Relaxed structures from a DFT study of these cases:
- the reaction N-H* + Ru(EtCp)2 → N-Ru(EtCp)* + EtCpH (Ru(EtCp)2 = bis(ethylcyclopentadienyl)ruthenium) on amorphous Si3N4 with 4.3 NH2 and 4.3 NH per nm²
- bis(ethylcyclopentadienyl)ruthenium adsorbed on amorphous Si3N4 with 4.3 NH2 and 4.3 NH per nm²

They can include metastable forms and reference structures, such as a clean host or a free molecule. Learned potentials proposed many of the starting structures, and made any amorphous part.

A slab (H28N46Si31), relaxed in r2SCAN+rVV10 with the first 39 atoms held:
105
Lattice="10.7284 0 0 0.5929 10.8538 0 0 0 32.5" pbc="T T F"
H 2.188 4.547 6
H 5.754 2.33 6.18
H 10.494 4.26 6.169
H 3.997 7.335 6.398
H 6.981 8.052 6.418
H 3.483 2.948 6.589
H 6.258 10.457 6.727
H 5.228 4.858 6.786
Si 1.007 4.578 6.898
H 1.956 8.568 7.009
H 10.335 1.802 7.178
N 3.734 6.919 7.282
Si 5.192 1.868 7.478
N 3.711 2.662 7.536
N 8.811 6.255 7.483
H 2.967 10.382 7.474
N 5.474 0.144 7.553
H 8.732 0.884 7.606
H 11.187 8.916 7.608
N 0.959 6.191 7.706
Si 7.428 7.49 7.714
N 8.138 0.096 7.828
Si 4.791 5.75 7.882
Si 2.231 7.385 7.867
N 10.335 8.554 8.019
N 1.193 3.546 8.276
Si 10.277 6.88 8.401
N 3.258 10.443 8.433
Si 10.619 2.415 8.501
N 6.178 6.616 8.522
Si 6.696 0.455 8.708
N 6.376 2.136 8.84
Si 2.89 3.427 8.774
Si 9.291 9.658 8.783
Si 8.696 4.95 8.914
N 7.897 8.588 8.904
N 9.094 3.269 8.985
N 3.942 4.813 9.137
N 2.371 7.853 9.543
Si 2.26 0.795 9.617
N 0.538 1.135 9.56
Si 3.486 9.261 9.627
Si 7.498 3.029 9.837
N 9.8 5.964 9.785
N 7.273 4.739 9.89
N 3.07 2.264 10.003
N 4.979 8.624 9.999
Si 6.639 8.916 10.039
Si 6.424 6.198 10.215
N 7.101 10.53 10.345
N 9.644 10.518 10.316
Si 3.917 5.096 10.823
N 3.428 10.558 10.806
Si 10.524 0.267 10.898
Si 1.962 7.067 11.099
N 7.038 7.588 11.096
N 5.013 6.282 11.248
N 2.291 5.345 11.269
Si 10.038 5.743 11.445
N 7.79 2.459 11.457
Si 8.424 10.338 11.511
Si 3.646 2.449 11.631
N 4.624 3.793 11.603
Si 4.701 7.942 11.614
N 0.965 9.683 11.614
N 10.53 4.11 11.806
N 11.109 7.055 11.755
N 3.034 7.987 12.146
N 4.741 1.271 12.245
N 10.479 1.356 12.267
Si 9.44 2.778 12.272
Si 4.381 10.704 12.26
Si 1.452 4.26 12.395
Si 10.636 8.574 12.422
N 8.957 8.863 12.376
Si 6.452 1.777 12.537
H 5.094 4.014 12.476
N 8.72 6.016 12.501
Si 7.921 7.505 12.539
N 2.218 2.696 12.601
N 5.267 9.275 12.583
Si 2.145 9.364 12.841
N 7.385 0.391 12.9
Si 1.264 1.386 13.236
H 8.609 5.336 13.245
N 2.951 10.826 13.315
H 5.756 9.112 13.456
H 7.84 10.667 13.716
N 6.207 2.89 13.816
N 9.039 3.225 13.906
N 0.859 8.807 13.876
N 1.44 4.977 13.966
H 1.635 5.964 14.035
N 7.038 7.627 14.035
H 6.974 3.438 14.176
H 6.419 6.855 14.254
H 9.873 3.571 14.376
H 8.673 2.463 14.465
H 5.448 2.745 14.462
H 0.951 8.128 14.617
H 1.871 4.457 14.714
N 0.766 1.749 14.849
H 7.631 7.795 14.838
H 10.65 1.264 15.124
H 1.48 1.536 15.535

A slab (C7H36N46RuSi31), relaxed in r2SCAN+rVV10 with the first 39 atoms held:
121
Lattice="10.7284 0 0 0.5929 10.8538 0 0 0 32.5" pbc="T T F"
H 2.188 4.547 6
H 5.754 2.33 6.18
H 10.494 4.26 6.169
H 3.997 7.335 6.398
H 6.981 8.052 6.418
H 3.483 2.948 6.589
H 6.258 10.457 6.727
H 5.228 4.858 6.786
Si 1.007 4.578 6.898
H 1.956 8.568 7.009
H 10.335 1.802 7.178
N 3.734 6.919 7.282
Si 5.192 1.868 7.478
N 3.711 2.662 7.536
N 8.811 6.255 7.483
H 2.967 10.382 7.474
N 5.474 0.144 7.553
H 8.732 0.884 7.606
H 11.187 8.916 7.608
N 0.959 6.191 7.706
Si 7.428 7.49 7.714
N 8.138 0.096 7.828
Si 4.791 5.75 7.882
Si 2.231 7.385 7.867
N 10.335 8.554 8.019
N 1.193 3.546 8.276
Si 10.277 6.88 8.401
N 3.258 10.443 8.433
Si 10.619 2.415 8.501
N 6.178 6.616 8.522
Si 6.696 0.455 8.708
N 6.376 2.136 8.84
Si 2.89 3.427 8.774
Si 9.291 9.658 8.783
Si 8.696 4.95 8.914
N 7.897 8.588 8.904
N 9.094 3.269 8.985
N 3.942 4.813 9.137
N 2.371 7.853 9.543
Si 2.264 0.794 9.614
N 0.542 1.141 9.568
Si 3.483 9.261 9.631
Si 7.497 3.029 9.838
N 9.8 5.963 9.784
N 7.274 4.74 9.892
N 3.102 2.248 9.975
N 4.978 8.628 10.001
Si 6.638 8.918 10.038
Si 6.423 6.199 10.216
N 7.103 10.531 10.346
N 9.645 10.519 10.316
Si 3.918 5.094 10.826
N 3.422 10.56 10.813
Si 10.523 0.268 10.898
Si 1.965 7.064 11.105
N 7.03 7.592 11.1
N 5.013 6.282 11.25
N 2.3 5.344 11.295
Si 10.043 5.739 11.444
N 7.79 2.458 11.459
Si 8.425 10.336 11.512
Si 3.667 2.44 11.597
N 4.645 3.786 11.585
Si 4.705 7.944 11.616
N 0.962 9.688 11.622
N 11.108 7.057 11.747
N 10.523 4.102 11.794
N 3.036 7.993 12.143
N 4.745 1.266 12.242
N 10.473 1.355 12.278
Si 9.436 2.781 12.269
Si 4.379 10.705 12.267
Si 1.451 4.245 12.41
Si 10.637 8.571 12.423
N 8.959 8.862 12.375
Si 6.455 1.773 12.544
N 2.217 2.671 12.508
H 5.086 4.013 12.47
N 8.729 6.024 12.504
Si 7.921 7.507 12.539
N 5.258 9.276 12.595
Si 2.141 9.359 12.844
N 7.391 0.389 12.901
Si 1.289 1.396 13.179
H 8.579 5.327 13.223
N 2.938 10.829 13.329
H 5.777 9.124 13.453
H 7.865 10.674 13.727
N 6.204 2.857 13.841
N 9.044 3.243 13.9
N 0.862 8.791 13.88
N 1.45 4.822 14.017
N 7.032 7.628 14.031
H 1.551 5.83 14.083
H 6.91 3.496 14.168
H 6.367 6.888 14.225
H 5.369 2.808 14.401
H 9.797 3.738 14.374
H 8.623 2.557 14.513
H 0.974 8.074 14.583
N 0.915 1.857 14.849
H 7.623 7.745 14.846
H 10.648 1.808 15.04
H 1.362 1.192 15.472
H 3.847 1.497 15.577
Ru 1.6 3.827 15.737
H 5.287 1.043 16.501
H 5.031 3.526 16.506
C 4.296 1.495 16.575
H 3.545 5.711 16.626
C 2.808 5.005 16.985
C 4.38 2.912 17.137
H 0.936 6.228 17.143
H 3.686 0.851 17.211
C 1.436 5.275 17.249
C 3.058 3.601 17.259
C 0.826 4.042 17.701
C 1.839 3.041 17.758
H 10.524 3.917 17.999
H 1.69 2.011 18.05
H 4.859 2.883 18.124

A slab (C7H36N46RuSi31), relaxed in r2SCAN+rVV10 with the first 39 atoms held:
121
Lattice="10.7284 0 0 0.5929 10.8538 0 0 0 32.5" pbc="T T F"
H 2.188 4.547 6
H 5.754 2.33 6.18
H 10.494 4.26 6.169
H 3.997 7.335 6.398
H 6.981 8.052 6.418
H 3.483 2.948 6.589
H 6.258 10.457 6.727
H 5.228 4.858 6.786
Si 1.007 4.578 6.898
H 1.956 8.568 7.009
H 10.335 1.802 7.178
N 3.734 6.919 7.282
Si 5.192 1.868 7.478
N 3.711 2.662 7.536
N 8.811 6.255 7.483
H 2.967 10.382 7.474
N 5.474 0.144 7.553
H 8.732 0.884 7.606
H 11.187 8.916 7.608
N 0.959 6.191 7.706
Si 7.428 7.49 7.714
N 8.138 0.096 7.828
Si 4.791 5.75 7.882
Si 2.231 7.385 7.867
N 10.335 8.554 8.019
N 1.193 3.546 8.276
Si 10.277 6.88 8.401
N 3.258 10.443 8.433
Si 10.619 2.415 8.501
N 6.178 6.616 8.522
Si 6.696 0.455 8.708
N 6.376 2.136 8.84
Si 2.89 3.427 8.774
Si 9.291 9.658 8.783
Si 8.696 4.95 8.914
N 7.897 8.588 8.904
N 9.094 3.269 8.985
N 3.942 4.813 9.137
N 2.371 7.853 9.543
Si 2.263 0.794 9.615
N 0.542 1.142 9.569
Si 3.483 9.261 9.631
Si 7.496 3.028 9.84
N 9.801 5.962 9.785
N 7.274 4.74 9.893
N 3.099 2.25 9.977
N 4.978 8.628 10.001
Si 6.637 8.918 10.038
Si 6.424 6.199 10.216
N 7.103 10.53 10.345
N 9.646 10.52 10.316
Si 3.919 5.095 10.825
N 3.421 10.559 10.813
Si 10.523 0.269 10.901
Si 1.965 7.064 11.103
N 7.03 7.593 11.1
N 2.3 5.344 11.289
N 5.013 6.282 11.251
Si 10.042 5.739 11.445
N 7.786 2.457 11.461
Si 8.425 10.337 11.511
Si 3.668 2.44 11.598
N 4.646 3.787 11.586
Si 4.704 7.944 11.616
N 0.962 9.688 11.622
N 11.108 7.056 11.747
N 10.522 4.102 11.8
N 3.035 7.992 12.145
N 4.745 1.263 12.237
N 10.475 1.357 12.281
Si 9.432 2.782 12.275
Si 4.377 10.705 12.266
Si 1.453 4.246 12.404
Si 10.637 8.57 12.422
N 8.96 8.861 12.372
Si 6.452 1.77 12.548
N 2.222 2.675 12.516
H 5.091 4.018 12.467
N 8.729 6.024 12.505
Si 7.921 7.508 12.538
N 5.255 9.276 12.596
Si 2.141 9.359 12.845
N 7.39 0.387 12.901
Si 1.288 1.402 13.183
H 8.578 5.326 13.223
N 2.936 10.831 13.328
H 5.781 9.124 13.45
H 7.866 10.672 13.727
N 6.191 2.83 13.863
N 9.017 3.233 13.9
N 0.862 8.788 13.88
N 1.459 4.85 14.002
H 1.526 5.863 14.044
N 7.031 7.633 14.027
H 6.871 3.498 14.185
H 6.36 6.896 14.216
H 5.323 2.818 14.374
H 9.767 3.703 14.407
H 8.584 2.536 14.491
H 0.973 8.071 14.583
N 0.905 1.875 14.848
H 7.62 7.743 14.843
H 4.25 5.049 15.032
H 10.662 1.69 15.076
H 1.46 1.296 15.472
Ru 1.321 3.923 15.749
C 4.642 5.216 16.039
H 5.543 5.832 15.979
H 3.272 6.829 16.436
H 4.937 4.249 16.452
C 3.587 5.894 16.909
H 0.683 6.485 16.858
C 1.016 5.488 17.115
C 2.377 5.052 17.167
H 9.821 4.378 17.523
C 10.9 4.369 17.468
C 2.364 3.662 17.592
H 3.234 3.04 17.748
C 1.014 3.268 17.812
H 4.031 6.17 17.874
H 0.68 2.287 18.118

A slab (C14H46N46RuSi31), relaxed in r2SCAN+rVV10 with the first 39 atoms held:
138
Lattice="10.7284 0 0 0.5929 10.8538 0 0 0 32.5" pbc="T T F"
H 2.188 4.547 6
H 5.754 2.33 6.18
H 10.494 4.261 6.169
H 3.997 7.335 6.398
H 6.981 8.052 6.418
H 3.483 2.948 6.589
H 6.258 10.457 6.727
H 5.228 4.859 6.786
Si 1.007 4.577 6.898
H 1.956 8.568 7.009
H 10.335 1.802 7.179
N 3.734 6.919 7.282
Si 5.192 1.868 7.478
N 3.711 2.662 7.536
N 8.811 6.255 7.483
H 2.967 10.382 7.474
N 5.474 0.144 7.553
H 8.732 0.884 7.606
H 11.187 8.916 7.608
N 0.959 6.191 7.706
Si 7.428 7.49 7.714
N 8.138 0.096 7.828
Si 4.791 5.75 7.882
Si 2.231 7.385 7.867
N 10.335 8.554 8.019
N 1.193 3.546 8.275
Si 10.277 6.88 8.401
N 3.258 10.443 8.433
Si 10.619 2.415 8.501
N 6.178 6.616 8.522
Si 6.697 0.455 8.707
N 6.376 2.136 8.839
Si 2.889 3.427 8.774
Si 9.291 9.658 8.783
Si 8.696 4.95 8.914
N 7.897 8.588 8.904
N 9.094 3.269 8.985
N 3.942 4.813 9.137
N 2.371 7.853 9.543
Si 2.265 0.796 9.617
N 0.544 1.14 9.56
Si 3.485 9.261 9.63
Si 7.498 3.028 9.84
N 9.792 5.974 9.784
N 7.278 4.741 9.899
N 3.081 2.262 9.999
N 4.982 8.626 9.991
Si 6.639 8.921 10.039
Si 6.424 6.2 10.217
N 7.106 10.532 10.344
N 9.65 10.53 10.311
Si 3.922 5.087 10.826
N 3.43 10.56 10.809
Si 10.531 0.273 10.9
Si 1.968 7.06 11.1
N 7.021 7.596 11.111
N 5.011 6.279 11.245
N 2.302 5.335 11.296
Si 10.029 5.748 11.439
N 7.792 2.453 11.46
Si 8.434 10.338 11.506
Si 3.654 2.446 11.628
N 4.639 3.786 11.603
Si 4.715 7.943 11.607
N 0.964 9.679 11.604
N 10.506 4.108 11.765
N 0.387 7.043 11.76
N 3.042 7.992 12.125
N 4.743 1.267 12.249
N 10.498 1.359 12.273
Si 9.446 2.763 12.265
Si 4.384 10.702 12.265
Si 1.419 4.227 12.368
Si 10.646 8.568 12.422
N 8.973 8.86 12.357
Si 6.459 1.767 12.545
H 5.104 4.008 12.479
N 8.738 6.038 12.524
N 2.216 2.695 12.578
Si 7.921 7.521 12.55
N 5.264 9.275 12.585
Si 2.148 9.36 12.818
N 7.391 0.381 12.899
H 8.512 5.308 13.188
Si 1.294 1.383 13.271
N 2.951 10.81 13.32
H 5.812 9.129 13.427
H 7.868 10.662 13.723
N 6.214 2.872 13.831
N 9.077 3.234 13.903
N 0.881 8.791 13.871
N 1.251 4.806 13.994
N 7.068 7.695 14.048
H 1.007 5.785 14.085
H 3.503 6.324 14.079
H 6.995 3.385 14.214
H 9.851 3.768 14.294
H 6.348 7.029 14.301
H 8.83 2.476 14.528
H 5.466 2.693 14.482
H 2.014 4.612 14.63
H 1.038 8.103 14.597
H 7.67 7.833 14.85
N 0.989 1.642 14.939
C 3.964 6.638 15.004
H 3.562 8.847 15.027
H 0.308 2.323 15.233
H 0.903 0.791 15.477
C 3.99 7.977 15.501
H 4.832 4.75 15.847
C 4.67 5.814 15.935
H 10.875 6.507 16.008
H 4.117 10.731 16.267
C 4.714 7.998 16.733
C 0.773 6.466 16.887
Ru 2.953 6.707 16.942
H 1.297 4.292 17.021
C 5.128 6.653 17.001
H 6.066 9.536 17.269
C 4.089 10.382 17.302
C 1.365 5.288 17.434
C 5.048 9.219 17.532
H 3.061 10.079 17.516
H 0.807 8.59 17.594
C 1.11 7.562 17.737
H 3.746 0.374 17.945
H 5.702 6.33 17.857
C 2.058 5.66 18.626
H 5.08 8.958 18.594
C 1.905 7.072 18.823
H 2.607 4.988 19.267
H 2.643 8.89 19.624
H 4.427 7.105 19.965
C 2.407 7.882 19.978
C 3.618 7.278 20.677
H 1.593 8.001 20.704
H 3.372 6.321 21.14
H 3.985 7.94 21.463
